Relaxed crystal structures

Sm3Ir3Zn (Cmcm), relaxed in r2SCAN:
{"group": "Cmcm", "cell": {"a": 4.192, "b": 10.268, "c": 13.849}, "sites": [["Sm", "4c", 0, 0.0142, 0.25], ["Sm", "8f", 0, 0.2969, 0.1043], ["Ir", "4c", 0, 0.7299, 0.25], ["Ir", "8f", 0, 0.4129, 0.5889], ["Zn", "4a", 0, 0, 0]]}

Sm3Rh3Al (Cmcm), relaxed in r2SCAN:
{"group": "Cmcm", "cell": {"a": 4.054, "b": 10.59, "c": 13.854}, "sites": [["Sm", "4c", 0, 0.0204, 0.25], ["Sm", "8f", 0, 0.2949, 0.107], ["Rh", "4c", 0, 0.7411, 0.25], ["Rh", "8f", 0, 0.4202, 0.5868], ["Al", "4a", 0, 0, 0]]}

Sc3Co3Al (Cmcm), relaxed in r2SCAN:
{"group": "Cmcm", "cell": {"a": 4.055, "b": 9.17, "c": 12.166}, "sites": [["Sc", "4c", 0, 0.0092, 0.25], ["Sc", "8f", 0, 0.3002, 0.1037], ["Co", "4c", 0, 0.7148, 0.25], ["Co", "8f", 0, 0.4105, 0.5951], ["Al", "4a", 0, 0, 0]]}
